Relaxed structures from a DFT study of an O vacancy holding one H in amorphous Ga-Zn oxide (Ga:Zn = 1:1)

They can include metastable forms and reference structures, such as a clean host or a free molecule. Learned potentials proposed many of the starting structures, and made any amorphous part.

A periodic cell (Ga36HO89Zn36, charge +1), relaxed in HSE06:
162
Lattice="12.613 0 0 0 12.613 0 0 0 12.613" pbc="T T T"
O 10.185 0.754 0.043
O 11.989 10.606 0.024
O 4.453 8.882 0.088
O 2.4 10.432 0.139
O 8.4 11.081 0.416
Zn 5.633 7.402 0.476
O 12.569 7.461 0.534
O 5.869 1.433 0.962
Zn 3.774 1.819 1.002
O 6.99 8.74 0.98
O 0.779 3.13 1.093
Zn 6.399 3.351 1.141
Zn 9.045 5.145 1.087
O 11.089 5.092 1.254
Zn 8.938 8.455 1.325
Zn 0.163 1.314 1.443
Zn 9.322 1.896 1.387
O 8.284 3.447 1.391
O 3.725 12.507 1.42
Ga 3.362 9.322 1.499
Ga 4.655 5.153 1.768
Ga 11.986 11 1.794
O 0.705 12.249 2.038
Ga 5.47 12.525 2.085
O 2.914 5.286 2.237
Ga 0.441 7.893 2.24
O 11.159 2.054 2.302
Ga 1.895 3.853 2.348
O 5.668 6.637 2.306
O 8.773 6.689 2.335
Ga 8.711 11.448 2.267
Ga 11.567 3.814 2.489
O 2.237 8.225 2.469
O 6.796 11.413 2.634
O 10.557 11.713 2.622
O 2.98 2.384 2.709
Zn 2.407 12.045 2.747
O 8.624 0.681 2.787
Zn 6.521 9.493 2.828
O 12.338 9.503 2.824
O 8.827 9.641 2.899
O 4.562 9.677 2.891
Ga 7.166 6.775 3.342
H 3.573 2.772 3.388
Zn 10.441 6.351 3.434
O 12.37 6.699 3.483
Zn 10.49 0.748 3.616
O 0.492 4.005 3.552
Zn 5.898 3.768 3.722
O 5.281 0.758 3.787
O 10.343 4.364 3.838
Zn 7.235 0.836 4.077
Zn 2.511 7.7 4.328
O 2.851 11.164 4.321
O 7.037 8.326 4.375
Zn 8.578 4.073 4.541
O 7.005 5.324 4.455
Ga 8.977 9.015 4.646
Ga 12.345 9.972 4.639
O 7.283 2.691 4.732
Ga 0.582 5.504 4.654
Ga 4.249 10.099 4.673
O 4.369 3.387 4.85
O 9.629 7.28 4.921
Ga 4.271 1.541 5.126
O 2.248 5.985 5.119
O 0.094 11.718 5.077
O 10.623 9.867 5.191
O 10.419 1.596 5.404
O 0.896 8.753 5.365
O 2.581 1.173 5.537
Zn 10.979 3.485 5.597
O 3.606 8.649 5.728
Zn 1.901 12.037 5.736
O 7.736 0.013 5.839
O 5.612 10.575 5.793
Zn 3.364 4.673 5.985
O 12.29 4.802 6.097
Zn 11.929 0.322 6.274
Zn 6.484 5.678 6.284
O 8.405 9.729 6.334
O 9.399 4.615 6.399
Zn 6.67 8.916 6.436
Ga 9.394 6.481 6.519
Ga 9.196 0.803 6.603
Zn 6.732 2.438 6.598
O 5.289 1.13 6.694
Ga 2.008 9.184 6.714
Ga 6.185 12.055 6.673
Ga 10.02 10.393 6.839
O 7.708 6.972 7.07
O 4.673 5.775 7.209
O 0.205 1.59 7.278
Zn 2.106 1.838 7.295
O 2.078 10.883 7.322
O 10.344 12.155 7.276
O 2.612 3.692 7.46
O 6.759 4.127 7.456
Zn 4.168 7.635 7.572
O 10.856 6.771 7.686
O 8.447 1.921 7.832
Ga 12.017 5.324 7.809
Zn 8.663 3.912 8.048
O 2.329 8.114 8.161
O 5.745 8.611 8.211
O 10.999 9.777 8.232
O 5.882 11.997 8.503
O 3 0.58 8.598
Ga 5.302 4.611 8.585
O 11.14 3.962 8.685
Ga 4.779 0.902 8.844
O 0.899 5.73 8.814
Zn 12.227 2.228 8.913
Zn 7.166 7.358 8.933
Ga 10.814 8.124 8.943
Ga 2.304 11.542 9.039
O 4.981 2.817 9.086
Ga 2.075 4.265 9.07
Zn 5.561 10.251 9.392
Zn 11.438 11.431 9.376
Ga 1.251 7.431 9.497
O 9.069 7.849 9.6
Zn 8.897 1.597 9.697
O 6.41 5.656 9.696
O 10.846 1.099 9.812
O 0.706 11.481 9.944
O 1.164 2.947 9.952
O 8.787 3.77 10.078
O 3.561 4.738 10.116
O 12.275 8.168 10.08
O 3.636 10.682 10.14
Ga 10.607 4.207 10.443
O 9.841 11.125 10.427
Zn 8.846 9.524 10.64
O 6.91 9.681 10.722
O 4.763 0.97 10.823
Ga 4.448 2.97 10.887
O 2.458 7.41 10.872
Ga 7.27 4.621 10.97
O 7.888 0.688 11.064
O 10.997 5.853 11.113
Zn 9.356 6.89 11.339
Zn 3.139 9.139 11.282
Ga 11.445 1.406 11.523
O 11.578 3.227 11.622
Ga 2.977 5.791 11.625
O 6.116 3.382 11.69
Ga 1.192 3.062 11.834
Ga 9.194 12.129 11.77
Ga 6.263 0.745 11.864
O 1.267 5.056 11.941
Zn 0.871 11.588 11.915
Zn 11.742 8.83 11.976
O 0.54 1.01 12.065
O 8.036 5.782 12.132
Zn 3.852 11.617 12.068
O 3.111 2.843 12.155
O 9.792 8.538 12.228
Ga 12.231 5.742 12.527
Ga 6.772 10.168 12.479
O 5.731 11.655 12.523
O 4.504 5.841 12.606

A periodic cell (Ga36HO89Zn36, charge +1), relaxed in r2SCAN:
162
Lattice="12.613 0 0 0 12.613 0 0 0 12.613" pbc="T T T"
Ga 12.292 5.647 0.012
O 10.381 0.633 0.082
O 2.533 10.55 0.218
O 4.113 6.065 0.345
Zn 6.104 6.626 0.608
O 12.53 7.412 0.557
O 8.537 10.928 0.572
O 6.415 1.184 0.728
Zn 6.954 3.003 0.73
Zn 3.286 2.005 1.119
O 1.252 2.746 1.097
O 6.873 8.454 1.079
Zn 9.105 5.223 1.172
O 3.8 0.153 1.314
Zn 8.88 8.61 1.34
Zn 0.101 1.212 1.369
Zn 9.484 1.742 1.434
O 8.592 3.417 1.426
O 11.174 4.97 1.354
Ga 3.448 9.384 1.425
Ga 11.994 10.89 1.778
O 0.722 12.151 1.943
Ga 5.582 0.071 1.972
O 1.67 5.597 1.952
Ga 3.297 6.366 1.978
O 6.347 5.66 2.267
Ga 0.454 7.704 2.264
O 11.252 1.969 2.39
O 8.954 6.77 2.384
O 2.37 8.077 2.354
Ga 8.697 11.453 2.36
Ga 1.751 3.868 2.46
Zn 2.486 11.889 2.46
Ga 11.374 3.75 2.705
O 6.735 11.48 2.718
O 10.609 11.596 2.699
O 3.405 3.088 2.759
O 12.461 9.416 2.831
O 8.723 0.669 2.897
Zn 6.532 9.525 2.875
O 4.55 9.643 2.877
O 8.697 9.641 3.012
H 4.162 6.202 3.281
O 5.364 1.159 3.518
Ga 7.41 6.673 3.478
Zn 5.406 4.695 3.619
Zn 10.458 6.397 3.603
O 0.377 3.837 3.686
O 12.346 6.735 3.684
Zn 10.651 0.607 3.751
O 10.226 4.402 3.993
Zn 7.211 0.863 4.097
O 2.775 11.229 4.185
Ga 3.968 2.087 4.302
O 6.925 8.238 4.375
Zn 2.265 7.782 4.532
Ga 12.245 10.047 4.616
Ga 4.159 10.159 4.647
O 7.038 5.338 4.733
Ga 0.518 5.396 4.722
Ga 8.908 8.988 4.747
Zn 8.483 4.039 4.799
O 2.226 5.923 5.005
O 9.452 7.209 5.034
O 4.708 3.658 5.072
O 12.553 11.82 5.062
O 10.54 9.883 5.223
O 2.618 1.408 5.268
O 7.734 2.388 5.303
O 0.819 8.869 5.422
O 10.478 1.605 5.459
Zn 1.787 12.293 5.499
O 3.486 8.739 5.741
O 7.703 12.414 5.718
Zn 10.878 3.479 5.769
O 5.528 10.595 5.752
Zn 3.365 4.813 6.103
O 12.25 4.763 6.188
Ga 8.854 1.102 6.379
Zn 6.118 2.771 6.353
Zn 6.551 8.945 6.432
O 8.334 9.648 6.422
Zn 11.727 0.29 6.469
Zn 6.42 5.777 6.518
O 9.342 4.577 6.634
Ga 6.138 12.104 6.621
Ga 9.286 6.441 6.695
O 5.249 1.14 6.819
Ga 1.935 9.4 6.754
Ga 9.883 10.512 6.855
Zn 2.314 1.805 7.191
O 2.098 11.129 7.199
O 0.443 1.285 7.309
O 4.566 5.895 7.304
O 7.651 7.04 7.261
O 10.015 12.28 7.299
O 2.589 3.704 7.433
O 6.566 4.156 7.612
Zn 4.033 7.731 7.619
O 10.819 6.782 7.747
Ga 11.956 5.322 7.897
O 8.525 1.788 8.042
Zn 8.425 3.693 8.18
O 2.228 8.309 8.207
O 5.621 8.673 8.172
O 11.01 9.841 8.153
O 5.964 11.943 8.49
O 3.077 0.664 8.666
Ga 4.898 0.937 8.71
Zn 12.379 2.137 8.827
O 11.28 3.847 8.759
Ga 5.124 4.734 8.782
O 0.888 5.799 8.794
Ga 10.727 8.212 8.927
Ga 2.355 11.627 8.982
Ga 2.061 4.309 9.05
Zn 7.063 7.553 9.094
Zn 9.23 0.483 9.242
O 4.909 2.853 9.205
Zn 5.527 10.266 9.326
Ga 1.165 7.507 9.501
Zn 11.628 11.232 9.485
O 11.171 0.744 9.712
O 9.056 7.861 9.682
O 6.263 5.849 9.818
O 1.243 2.916 9.893
O 3.509 5.038 9.98
O 0.874 11.26 10.002
O 8.794 4.134 10.094
O 12.175 8.208 10.087
O 3.671 10.73 10.125
O 9.918 10.974 10.441
Ga 10.625 4.148 10.469
O 6.794 9.344 10.66
O 5.005 0.781 10.828
Zn 8.748 9.485 10.808
O 8.15 0.32 10.937
Ga 7.283 4.801 10.923
O 2.301 7.513 10.948
Ga 4.685 2.662 11.001
Zn 3.111 9.212 11.204
O 10.987 5.766 11.263
Ga 11.522 1.283 11.417
Zn 9.382 6.836 11.379
O 11.612 3.096 11.607
Ga 2.902 5.847 11.566
Ga 6.551 0.235 11.737
O 6.133 3.592 11.736
Ga 1.277 2.966 11.756
O 1.253 4.948 11.869
Zn 3.907 11.828 11.93
Ga 9.4 11.897 11.94
O 0.635 0.939 11.99
O 3.216 2.823 12.019
Zn 11.709 8.757 11.981
Zn 0.933 11.548 11.956
O 7.863 5.923 12.286
O 9.769 8.49 12.285
Ga 6.164 9.548 12.384
O 5.733 11.34 12.49
O 4.457 8.778 12.603
O 12.006 10.548 12.604

A periodic cell (Ga36HO89Zn36, charge +1), relaxed in HSE06:
162
Lattice="12.613 0 0 0 12.613 0 0 0 12.613" pbc="T T T"
Ga 12.292 5.646 0.023
O 12.027 10.527 0.024
O 10.367 0.644 0.067
O 4.099 6.079 0.345
O 2.541 10.559 0.277
Zn 6.108 6.624 0.613
O 12.532 7.406 0.57
O 8.536 10.934 0.562
O 6.427 1.177 0.712
Zn 6.941 2.999 0.711
Zn 3.279 2.006 1.113
O 1.253 2.74 1.092
O 6.867 8.458 1.067
Zn 9.099 5.218 1.177
O 3.821 0.161 1.302
Zn 8.87 8.596 1.345
Zn 0.092 1.215 1.367
Zn 9.474 1.747 1.426
O 8.576 3.417 1.407
O 11.171 4.964 1.355
Ga 3.461 9.354 1.432
Ga 11.995 10.895 1.803
Ga 5.591 0.092 1.972
O 1.67 5.572 1.961
Ga 3.285 6.347 1.978
O 0.703 12.166 1.978
O 6.337 5.678 2.28
Ga 0.451 7.715 2.271
Ga 8.689 11.449 2.347
O 11.239 1.981 2.38
O 8.949 6.763 2.393
O 2.368 8.059 2.352
Zn 2.484 11.865 2.404
Ga 1.743 3.848 2.464
Ga 11.369 3.754 2.706
O 6.724 11.478 2.697
O 10.596 11.6 2.696
O 3.387 3.066 2.766
O 12.465 9.419 2.848
O 8.707 0.663 2.881
Zn 6.535 9.523 2.866
O 4.553 9.599 2.885
O 8.697 9.645 3.01
H 4.15 6.194 3.285
O 5.375 1.177 3.51
Ga 7.407 6.678 3.482
Zn 5.404 4.711 3.639
Zn 10.455 6.391 3.616
Zn 10.618 0.624 3.729
O 0.369 3.833 3.685
O 12.349 6.729 3.677
O 10.223 4.398 3.994
Zn 7.217 0.871 4.105
O 2.802 11.231 4.144
Ga 3.97 2.083 4.303
O 6.936 8.242 4.373
Zn 2.277 7.766 4.546
Ga 12.253 10.029 4.637
Ga 4.162 10.155 4.637
O 7.035 5.348 4.738
Ga 0.519 5.394 4.714
Ga 8.91 8.989 4.743
Zn 8.479 4.05 4.818
O 2.226 5.909 5.003
O 9.459 7.218 5.039
O 4.703 3.651 5.073
O 12.576 11.788 5.089
O 10.544 9.877 5.224
O 2.638 1.389 5.275
O 7.74 2.392 5.307
O 10.473 1.603 5.448
O 0.828 8.856 5.436
Zn 1.814 12.267 5.472
O 3.49 8.744 5.739
O 5.518 10.612 5.746
O 7.69 12.427 5.73
Zn 10.885 3.482 5.765
Zn 3.364 4.804 6.114
O 12.25 4.776 6.182
Zn 11.736 0.297 6.447
Ga 8.859 1.099 6.38
Zn 6.122 2.772 6.356
Zn 6.554 8.978 6.428
O 8.339 9.659 6.409
Zn 6.436 5.776 6.537
O 9.35 4.587 6.634
Ga 6.127 12.113 6.626
Ga 9.297 6.449 6.696
O 5.252 1.145 6.831
Ga 1.945 9.393 6.759
Ga 9.887 10.514 6.849
Zn 2.292 1.809 7.186
O 2.112 11.116 7.206
O 0.419 1.319 7.303
O 4.571 5.889 7.308
O 7.667 7.039 7.266
O 10.02 12.278 7.286
O 2.571 3.709 7.439
O 6.569 4.153 7.62
Zn 4.038 7.726 7.624
O 10.826 6.788 7.745
Ga 11.962 5.33 7.889
O 8.541 1.795 8.033
Zn 8.433 3.698 8.181
O 2.23 8.298 8.206
O 5.624 8.677 8.163
O 10.997 9.841 8.154
O 5.945 11.943 8.488
O 3.069 0.659 8.664
Ga 4.884 0.939 8.711
Zn 12.373 2.149 8.835
O 11.283 3.868 8.762
Ga 5.126 4.735 8.784
O 0.888 5.8 8.797
Ga 10.733 8.213 8.925
Ga 2.355 11.624 8.984
Ga 2.061 4.312 9.057
Zn 7.068 7.558 9.09
Zn 9.234 0.503 9.241
O 4.891 2.863 9.2
Zn 5.527 10.266 9.327
Ga 1.164 7.504 9.499
Zn 11.623 11.235 9.479
O 11.169 0.747 9.718
O 9.069 7.862 9.683
O 6.268 5.847 9.813
O 1.24 2.927 9.903
O 3.503 5.046 9.984
O 0.874 11.263 10.001
O 8.8 4.141 10.098
O 12.178 8.209 10.082
O 3.661 10.73 10.139
Ga 10.631 4.157 10.469
O 9.934 10.964 10.464
O 6.8 9.336 10.653
O 5.015 0.798 10.814
Zn 8.76 9.477 10.815
O 8.147 0.31 10.923
Ga 7.286 4.803 10.916
O 2.295 7.515 10.945
Ga 4.68 2.67 10.992
Zn 3.11 9.209 11.213
O 10.989 5.762 11.277
Ga 11.52 1.287 11.418
Zn 9.385 6.835 11.373
O 11.617 3.095 11.595
Ga 2.896 5.852 11.566
Ga 6.549 0.237 11.719
O 6.129 3.598 11.719
Ga 1.276 2.975 11.759
O 1.252 4.952 11.881
Zn 3.916 11.813 11.946
Ga 9.394 11.904 11.935
O 0.623 0.93 11.997
O 3.216 2.822 12.014
Zn 11.705 8.749 11.992
Zn 0.915 11.54 11.954
O 7.863 5.918 12.28
O 9.768 8.48 12.294
Ga 6.167 9.547 12.371
O 5.745 11.335 12.451
O 4.459 8.788 12.595
